Relaxed structures from a DFT study of these cases:
- rutile TiO2 with 4 Ge for Ti in 8 formula units; one quasi-random cell, stress-free
- anatase TiO2 with 4 Ge for Ti in 8 formula units; one quasi-random cell, stress-free
- α-PbO2-type TiO2 with 4 Ge for Ti in 8 formula units; one quasi-random cell, stress-free
- brookite TiO2 with 4 Ge for Ti in 8 formula units; one quasi-random cell, stress-free
- rutile GeO2; stress-free

They can include metastable forms, forms that only their symmetry keeps from distorting, and reference structures, such as a clean host or a free molecule. Many lattices were held, and may come from another functional. Learned potentials proposed many of the starting structures, and made any amorphous part.

A crystal, started in the rutile structure (GeTiO4), relaxed in PBEsol with the lattice free:
{"group": "Cm", "cell": {"a": 13.311, "b": 6.371, "c": 6.398, "beta": 118.72}, "sites": [["Ge", "2a", 0.0008, 0, 0.0017], ["Ge", "2a", 0.2496, 0, 0.2529], ["Ge", "2a", 0.2554, 0.5, 0.7549], ["Ge", "2a", 0.3753, 0, 0.8649], ["O", "2a", 0.1243, 0, 0.3154], ["O", "2a", 0.1247, 0, 0.9349], ["O", "2a", 0.1324, 0.5, 0.8223], ["O", "2a", 0.1334, 0.5, 0.4401], ["O", "2a", 0.3716, 0, 0.1734], ["O", "2a", 0.3745, 0, 0.567], ["O", "2a", 0.378, 0.5, 0.0705], ["O", "2a", 0.3786, 0.5, 0.6861], ["O", "4b", 0.0023, 0.1956, 0.5009], ["O", "4b", 0.2513, 0.3, 0.2506], ["O", "4b", 0.254, 0.1965, 0.7523], ["O", "4b", 0.4985, 0.194, 0.9991], ["Ti", "2a", 0.0022, 0.5, 0.4795], ["Ti", "2a", 0.1261, 0, 0.6285], ["Ti", "2a", 0.128, 0.5, 0.1139], ["Ti", "2a", 0.3769, 0.5, 0.3776]]}

A crystal, started in the rutile structure (GeTiO4), relaxed in r2SCAN+rVV10 with the lattice free:
{"group": "Cm", "cell": {"a": 13.297, "b": 6.35, "c": 6.374, "beta": 118.64}, "sites": [["Ge", "2a", 0.0008, 0, 0.0002], ["Ge", "2a", 0.2497, 0, 0.2506], ["Ge", "2a", 0.2553, 0.5, 0.7539], ["Ge", "2a", 0.3753, 0, 0.8688], ["O", "2a", 0.1245, 0, 0.314], ["O", "2a", 0.1247, 0, 0.9339], ["O", "2a", 0.1328, 0.5, 0.823], ["O", "2a", 0.1332, 0.5, 0.439], ["O", "2a", 0.3722, 0, 0.1728], ["O", "2a", 0.3736, 0, 0.5676], ["O", "2a", 0.3781, 0.5, 0.0692], ["O", "2a", 0.3784, 0.5, 0.6852], ["O", "4b", 0.0024, 0.1958, 0.5009], ["O", "4b", 0.2513, 0.2989, 0.25], ["O", "4b", 0.2545, 0.1974, 0.7526], ["O", "4b", 0.4981, 0.195, 0.9973], ["Ti", "2a", 0.0022, 0.5, 0.4884], ["Ti", "2a", 0.1269, 0, 0.6271], ["Ti", "2a", 0.1274, 0.5, 0.1184], ["Ti", "2a", 0.3767, 0.5, 0.3761]]}

A crystal, started in the rutile structure (GeTiO4), relaxed in LDA with the lattice free:
{"group": "Cm", "cell": {"a": 13.213, "b": 6.314, "c": 6.336, "beta": 118.64}, "sites": [["Ge", "2a", 0.0009, 0, 0.0013], ["Ge", "2a", 0.2498, 0, 0.252], ["Ge", "2a", 0.2553, 0.5, 0.7545], ["Ge", "2a", 0.3753, 0, 0.8669], ["O", "2a", 0.1245, 0, 0.3155], ["O", "2a", 0.1247, 0, 0.9341], ["O", "2a", 0.1323, 0.5, 0.8222], ["O", "2a", 0.1334, 0.5, 0.4392], ["O", "2a", 0.3718, 0, 0.1725], ["O", "2a", 0.3745, 0, 0.5678], ["O", "2a", 0.378, 0.5, 0.0705], ["O", "2a", 0.3786, 0.5, 0.6854], ["O", "4b", 0.0022, 0.1959, 0.5006], ["O", "4b", 0.2512, 0.2993, 0.2503], ["O", "4b", 0.2541, 0.1972, 0.7522], ["O", "4b", 0.4984, 0.1948, 0.9988], ["Ti", "2a", 0.0024, 0.5, 0.4831], ["Ti", "2a", 0.1262, 0, 0.6276], ["Ti", "2a", 0.1278, 0.5, 0.1164], ["Ti", "2a", 0.3768, 0.5, 0.377]]}

A crystal, started in the columbite structure (4 Ge, 16 O and 4 Ti atoms), relaxed in PBEsol with the lattice free:
24
Lattice="-0.0244 0.0026 4.8281 4.4427 5.4044 -0.0197 -4.4602 5.4189 0.0255" pbc="T T T"
O -1.223 2.105 0.392
O -1.006 4.834 0.413
O 3.417 4.793 0.39
O -1.172 7.467 0.446
Ge -0.083 0.901 1.236
Ti -2.288 3.683 1.231
Ge 0.045 6.281 1.223
Ti 2.236 3.544 1.253
O 1.135 2.069 2.037
O 0.997 4.805 2.039
O -3.516 4.833 2.117
O 1.157 7.495 2.058
O -1.279 3.3 2.837
O -1.037 6.046 2.772
O 3.355 6.03 2.805
O -1.221 8.753 2.881
Ti 0.015 4.437 3.645
Ge 2.154 7.244 3.635
Ti -2.202 7.144 3.666
Ge -0.077 9.995 3.669
O 1.134 8.747 4.445
O 1.198 3.305 4.46
O -3.494 6.021 4.539
O 1.008 6.046 4.462

A crystal, started in the columbite structure (4 Ge, 16 O and 4 Ti atoms), loosely relaxed in r2SCAN+rVV10 with the lattice free:
24
Lattice="-0.0257 0.0021 4.8241 4.432 5.3956 -0.0215 -4.4453 5.4067 0.0262" pbc="T T T"
O -1.219 2.091 0.393
O -1.006 4.825 0.415
O 3.412 4.789 0.388
O -1.161 7.451 0.447
Ge -0.081 0.894 1.237
Ti 2.236 3.544 1.25
Ti -2.283 3.667 1.231
Ge 0.045 6.264 1.22
O 1.128 2.063 2.033
O 0.999 4.799 2.03
O -3.505 4.825 2.116
O 1.154 7.473 2.056
O -1.273 3.29 2.841
O -1.033 6.031 2.765
O 3.349 6.023 2.805
O -1.21 8.739 2.881
Ti 0.014 4.435 3.64
Ge 2.151 7.234 3.63
Ti -2.199 7.127 3.662
Ge -0.074 9.979 3.664
O 1.129 8.732 4.432
O 1.191 3.297 4.454
O -3.486 6.004 4.537
O 1.008 6.04 4.46

A crystal, started in the columbite structure (4 Ge, 16 O and 4 Ti atoms), loosely relaxed in LDA with the lattice free:
24
Lattice="-0.0247 0.0027 4.7926 4.4091 5.3573 -0.0199 -4.422 5.368 0.0258" pbc="T T T"
O -1.213 2.086 0.391
O -0.994 4.793 0.409
O 3.389 4.753 0.39
O -1.156 7.401 0.443
Ge -0.084 0.892 1.229
Ti 2.22 3.51 1.244
Ti -2.267 3.651 1.222
Ge 0.05 6.225 1.213
O 1.124 2.05 2.023
O 0.995 4.766 2.022
O 1.15 7.43 2.041
O -3.488 4.79 2.101
O -1.025 5.988 2.749
O -1.267 3.267 2.816
O 3.329 5.977 2.788
O -1.206 8.67 2.864
Ti 0.015 4.4 3.615
Ti -2.185 7.079 3.64
Ge 2.139 7.181 3.608
Ge -0.074 9.904 3.644
O 1.189 3.27 4.427
O 1.003 5.991 4.427
O 1.126 8.666 4.409
O -3.465 5.963 4.508

A crystal, started in the brookite structure (4 Ge, 16 O and 4 Ti atoms), relaxed in PBEsol with the lattice free:
24
Lattice="-0.0076 0.0148 5.0854 0.0252 5.3598 0.0158 -9.0179 -0.0424 0.0136" pbc="T T T"
O -6.964 1.998 0.155
O -6.612 4.729 0.196
Ge -3.293 2.149 0.71
Ge -1.144 4.776 0.691
O -8.923 0.723 0.894
O -4.552 3.521 0.962
O -4.414 0.895 1.666
O -0.115 3.492 1.666
Ti -5.611 4.816 1.84
Ti -7.855 2.072 1.865
O -2.415 2.12 2.358
O -2.051 4.757 2.356
O -6.558 3.235 2.723
O -6.995 0.552 2.809
Ge -1.169 3.26 3.222
Ti -3.334 0.543 3.262
O -8.984 1.8 3.451
O -4.577 4.582 3.495
O -0.118 4.509 4.213
O -4.361 1.908 4.254
Ge -7.924 0.529 4.411
Ti -5.71 3.222 4.388
O -2.107 3.342 4.895
O -2.401 0.649 4.985

A crystal, started in the brookite structure (4 Ge, 16 O and 4 Ti atoms), loosely relaxed in r2SCAN+rVV10 with the lattice free:
24
Lattice="-0.0069 0.0165 5.0738 0.0222 5.3486 0.0176 -8.9918 -0.0373 0.0125" pbc="T T T"
O -6.941 1.987 0.156
O -6.607 4.718 0.196
Ge -3.283 2.147 0.708
Ge -1.146 4.764 0.689
O -8.905 0.723 0.898
O -4.533 3.517 0.959
O -4.401 0.902 1.653
O -0.118 3.49 1.656
Ti -5.6 4.815 1.835
Ti -7.843 2.07 1.863
O -2.399 2.124 2.347
O -2.045 4.746 2.351
O -6.546 3.235 2.716
O -6.974 0.556 2.808
Ge -1.165 3.26 3.217
Ti -3.318 0.549 3.255
O -8.965 1.807 3.46
O -4.561 4.574 3.486
O -4.346 1.904 4.24
O -0.12 4.508 4.197
Ge -7.903 0.533 4.405
Ti -5.694 3.215 4.38
O -2.1 3.335 4.884
O -2.388 0.65 4.978

A crystal, started in the brookite structure (4 Ge, 16 O and 4 Ti atoms), loosely relaxed in LDA with the lattice free:
24
Lattice="-0.0083 0.0158 5.0451 0.0245 5.313 0.0169 -8.9443 -0.0411 0.0148" pbc="T T T"
O -6.907 1.979 0.15
O -6.563 4.689 0.193
Ge -3.267 2.132 0.709
Ge -1.137 4.734 0.691
O -8.853 0.718 0.892
O -4.514 3.492 0.957
O -4.377 0.892 1.65
O -0.114 3.464 1.652
Ti -7.79 2.056 1.846
Ti -5.571 4.781 1.826
O -2.391 2.103 2.344
O -2.037 4.714 2.342
O -6.506 3.209 2.698
O -6.936 0.545 2.785
Ti -3.304 0.541 3.24
Ge -1.16 3.23 3.203
O -8.911 1.783 3.429
O -4.541 4.542 3.47
O -4.326 1.892 4.218
O -0.119 4.469 4.179
Ge -7.862 0.524 4.375
Ti -5.662 3.198 4.352
O -2.091 3.313 4.862
O -2.38 0.645 4.95
